Relaxed surfaces of HgMgTe2 (P-4m2)

Miller indices refer to the conventional cell with roughly a = 4.6 Å, c = 6.5 Å. A slab's termination, or an adsorbate's site, needn't be the most stable one. Unless it was free, the lattice is the bulk crystal's, which may come from another functional.

A (001) slab (4 Hg, 4 Mg and 8 Te atoms), relaxed in r2SCAN+rVV10:
16
Lattice="6.5135 0 0 0 6.5135 0 0 0 27.1545" pbc="T T F"
Hg 0 0 8.637
Te 1.863 1.863 8.733
Te 4.651 4.651 8.733
Mg 3.257 0 10.358
Mg 0 3.257 10.358
Te 4.963 1.551 11.938
Te 1.551 4.963 11.938
Hg 3.257 3.257 13.36
Hg 0 0 13.794
Te 1.706 1.706 15.216
Te 4.807 4.807 15.216
Mg 3.257 0 16.797
Mg 0 3.257 16.797
Te 5.12 1.394 18.421
Te 1.394 5.12 18.421
Hg 3.257 3.257 18.518

A (112) slab (7 Hg, 7 Mg and 14 Te atoms), relaxed in r2SCAN+rVV10:
28
Lattice="6.5135 0 0 0 9.1437 0 0 0 28.0959" pbc="T T F"
Te 4.857 2.221 6.903
Te 4.771 6.809 7.021
Hg 6.121 4.53 7.814
Mg 6.102 9.078 7.771
Hg 3.466 2.174 9.31
Mg 3.314 6.749 9.37
Te 1.728 9.038 9.468
Te 1.739 4.456 9.582
Te 4.946 6.699 11.674
Te 4.933 2.172 11.773
Mg 0.059 4.431 11.804
Hg 0.089 9.015 11.793
Mg 3.312 2.116 14.048
Te 1.72 4.396 14.018
Hg 3.417 6.688 14.048
Te 1.72 8.98 14.077
Te 4.933 2.059 16.323
Hg 0.089 4.36 16.303
Mg 0.059 8.944 16.292
Te 4.946 6.676 16.422
Te 1.739 8.919 18.514
Te 1.728 4.337 18.628
Mg 3.314 6.626 18.726
Hg 3.466 2.058 18.786
Mg 6.102 4.297 20.325
Hg 6.121 8.845 20.282
Te 4.771 6.566 21.075
Te 4.857 2.011 21.193

A (100) slab (3 Hg, 3 Mg and 6 Te atoms), relaxed in r2SCAN+rVV10 with the first 4 atoms held:
12
Lattice="4.6058 0 0 0 6.4172 0 0 0 25.8344" pbc="T T F"
Hg 0 0 11.766
Te 2.303 1.648 11.766
Mg 2.303 3.209 14.069
Te 0 4.769 14.069
Te 2.303 1.753 6.975
Hg 0 0.468 7.793
Mg 2.303 3.137 9.38
Te 0 4.703 9.512
Te 2.303 1.595 16.33
Hg 0 6.293 16.495
Mg 2.303 3.664 18.131
Te 0 4.914 18.929

A (210) slab (7 Hg, 7 Mg and 14 Te atoms), relaxed in r2SCAN+rVV10 with the first 12 atoms held:
28
Lattice="6.4172 0 0 0 10.2988 0 0 0 29.7682" pbc="T T F"
Te 1.648 0 12.309
Mg 3.209 5.149 12.309
Te 4.769 3.09 13.339
Hg 0 8.239 13.339
Mg 3.209 1.03 14.369
Te 1.648 6.179 14.369
Hg 0 4.12 15.399
Te 4.769 9.269 15.399
Te 1.648 2.06 16.429
Mg 3.209 7.209 16.429
Hg 0 0 17.459
Te 4.769 5.149 17.459
Te 1.932 8.13 8.12
Hg 0.067 9.943 8.558
Te 4.622 1.379 9.201
Hg 0.596 6.356 9.859
Te 1.908 3.987 10.121
Mg 3.301 9.431 10.237
Hg 0.071 2.229 11.278
Te 4.775 7.245 11.251
Mg 3.261 2.942 18.501
Te 1.765 8.166 18.58
Te 5.182 1.294 19.628
Hg 6.336 5.713 19.838
Mg 3.966 9.244 19.915
Mg 3.123 6.095 20.111
Te 1.765 3.851 20.665
Te 4.976 7.358 21.625
